Relaxed surfaces of Fe5SiB2 (I4/mcm)

Miller indices refer to the conventional cell with roughly a = 5.5 Å, c = 10.3 Å. A slab's termination, or an adsorbate's site, needn't be the most stable one. Unless it was free, the lattice is the bulk crystal's, which may come from another functional.

A (102) slab (16 B, 40 Fe and 8 Si atoms, net moment 77.9 μB), relaxed in RPBE:
64
Lattice="5.5573 0 0 0 15.2186 0 0 0 20.7313" pbc="T T F"
B 4.823 2.484 7.135
B 0.734 10.093 7.135
Fe 4.573 0.45 7.349
Si 0.12 5.903 7.349
Fe 0.984 8.06 7.349
Si 5.438 13.512 7.349
Fe 3.921 4.317 7.365
Fe 1.636 11.926 7.365
Fe 2.758 2.089 7.547
Fe 2.8 9.699 7.547
B 0.668 1.591 7.698
B 4.889 9.201 7.698
Fe 3.827 7.401 7.806
Fe 1.73 15.01 7.806
Fe 0.751 3.692 8.007
Fe 4.806 11.302 8.007
B 3.385 0.468 8.966
Fe 1.817 5.977 9.024
B 2.172 8.077 8.966
Fe 3.741 13.586 9.024
Fe 4.613 2.316 9.295
Si 2.735 3.838 9.313
Fe 0.944 9.925 9.295
Si 2.823 11.448 9.313
Fe 5.543 0.017 9.476
Fe 0.014 7.626 9.476
Fe 4.655 5.292 9.6
Fe 0.903 12.901 9.6
Fe 1.826 1.681 9.818
Fe 3.732 9.29 9.818
B 3.462 7.127 9.868
B 2.095 14.736 9.868
Fe 0.953 3.899 10.913
B 0.683 6.062 10.864
Fe 4.604 11.509 10.913
B 4.874 13.672 10.864
Fe 3.681 0.288 11.131
Fe 1.876 7.898 11.131
Fe 2.793 5.563 11.256
Fe 2.765 13.172 11.256
Si 0.044 1.742 11.418
Fe 3.723 3.264 11.436
Si 5.513 9.351 11.418
Fe 1.834 10.873 11.436
Fe 4.595 7.213 11.707
Fe 0.962 14.822 11.707
B 4.951 5.112 11.765
B 0.606 12.721 11.765
Fe 2.028 1.888 12.724
Fe 3.53 9.497 12.724
Fe 1.049 5.788 12.926
Fe 4.509 13.397 12.926
B 2.11 3.989 13.033
B 3.447 11.598 13.033
Fe 0.021 3.491 13.185
Fe 5.536 11.1 13.185
Fe 4.415 1.263 13.366
Fe 3.763 5.13 13.382
Si 2.898 7.286 13.382
Fe 1.142 8.872 13.366
Fe 1.794 12.739 13.382
Si 2.659 14.896 13.382
B 3.513 3.096 13.596
B 2.044 10.706 13.596

A (102) slab with H added as an adsorbate (16 B, 40 Fe, 1 H and 8 Si atoms, net moment 77.8 μB), relaxed in RPBE with the first 32 atoms held:
65
Lattice="5.5573 0 0 0 15.2186 0 0 0 20.7313" pbc="T T F"
B 4.823 2.484 5.885
B 0.734 10.093 5.885
Fe 4.573 0.45 6.099
Fe 3.921 4.317 6.115
Si 0.12 5.903 6.099
Fe 0.984 8.06 6.099
Fe 1.636 11.926 6.115
Si 5.438 13.512 6.099
Fe 2.758 2.089 6.297
Fe 2.8 9.699 6.297
B 0.668 1.591 6.448
B 4.889 9.201 6.448
Fe 3.827 7.401 6.556
Fe 1.73 15.01 6.556
Fe 0.751 3.692 6.757
Fe 4.806 11.302 6.757
B 3.385 0.468 7.716
B 2.172 8.077 7.716
Fe 1.817 5.977 7.774
Fe 3.741 13.586 7.774
Fe 4.613 2.316 8.045
Fe 0.944 9.925 8.045
Si 2.735 3.838 8.063
Si 2.823 11.448 8.063
Fe 5.543 0.017 8.226
Fe 0.014 7.626 8.226
Fe 4.655 5.292 8.35
Fe 0.903 12.901 8.35
Fe 1.826 1.681 8.568
B 3.462 7.127 8.618
Fe 3.732 9.29 8.568
B 2.095 14.736 8.618
B 0.683 6.061 9.612
B 4.869 13.671 9.624
Fe 0.953 3.9 9.663
Fe 4.603 11.506 9.671
Fe 3.684 0.286 9.884
Fe 1.875 7.901 9.879
Fe 2.793 5.564 10.006
Fe 2.767 13.171 10.02
Si 0.044 1.745 10.171
Fe 3.723 3.263 10.186
Si 5.508 9.354 10.172
Fe 1.805 10.886 10.184
Fe 0.966 14.83 10.445
B 4.95 5.11 10.515
Fe 4.599 7.211 10.461
B 0.615 12.721 10.474
Fe 2.032 1.884 11.473
Fe 3.522 9.502 11.462
Fe 1.047 5.788 11.675
B 3.408 11.611 11.705
Fe 4.529 13.384 11.692
B 2.11 3.986 11.783
Fe 0.022 3.491 11.936
Fe 5.51 11.095 11.999
Fe 4.413 1.262 12.118
Fe 3.762 5.131 12.135
Si 2.898 7.29 12.129
Fe 1.134 8.869 12.11
Fe 1.74 12.742 12.146
Si 2.665 14.879 12.123
B 3.513 3.097 12.348
B 2.043 10.702 12.325
H 0.129 12.637 12.921

A (102) slab with H added as an adsorbate (16 B, 40 Fe, 1 H and 8 Si atoms, net moment 77.6 μB), relaxed in RPBE with the first 32 atoms held:
65
Lattice="5.5573 0 0 0 15.2186 0 0 0 20.7313" pbc="T T F"
B 4.823 2.484 5.885
B 0.734 10.093 5.885
Fe 4.573 0.45 6.099
Fe 3.921 4.317 6.115
Si 0.12 5.903 6.099
Fe 0.984 8.06 6.099
Fe 1.636 11.926 6.115
Si 5.438 13.512 6.099
Fe 2.758 2.089 6.297
Fe 2.8 9.699 6.297
B 0.668 1.591 6.448
B 4.889 9.201 6.448
Fe 3.827 7.401 6.556
Fe 1.73 15.01 6.556
Fe 0.751 3.692 6.757
Fe 4.806 11.302 6.757
B 3.385 0.468 7.716
B 2.172 8.077 7.716
Fe 1.817 5.977 7.774
Fe 3.741 13.586 7.774
Fe 4.613 2.316 8.045
Fe 0.944 9.925 8.045
Si 2.735 3.838 8.063
Si 2.823 11.448 8.063
Fe 5.543 0.017 8.226
Fe 0.014 7.626 8.226
Fe 4.655 5.292 8.35
Fe 0.903 12.901 8.35
Fe 1.826 1.681 8.568
B 3.462 7.127 8.618
Fe 3.732 9.29 8.568
B 2.095 14.736 8.618
B 0.683 6.062 9.613
B 4.879 13.666 9.611
Fe 0.95 3.897 9.661
Fe 4.613 11.507 9.67
Fe 3.682 0.284 9.882
Fe 1.875 7.902 9.889
Fe 2.79 5.562 10.005
Fe 2.766 13.167 10.001
Si 5.514 9.348 10.132
Si 0.043 1.738 10.171
Fe 3.721 3.261 10.186
Fe 1.836 10.864 10.194
B 4.946 5.108 10.512
Fe 4.599 7.208 10.458
B 0.609 12.705 10.516
Fe 0.963 14.816 10.457
Fe 2.029 1.887 11.474
Fe 3.576 9.509 11.57
Fe 1.039 5.782 11.675
B 3.43 11.617 11.729
Fe 4.517 13.392 11.668
B 2.107 3.987 11.787
Fe 0.018 3.49 11.932
Fe 5.524 11.078 11.985
Fe 4.411 1.262 12.118
Fe 3.759 5.136 12.133
Si 2.875 7.292 12.12
Fe 1.105 8.888 12.127
Fe 1.786 12.739 12.133
Si 2.661 14.891 12.131
B 3.512 3.1 12.349
B 2.046 10.708 12.34
H 5.032 9.609 12.753
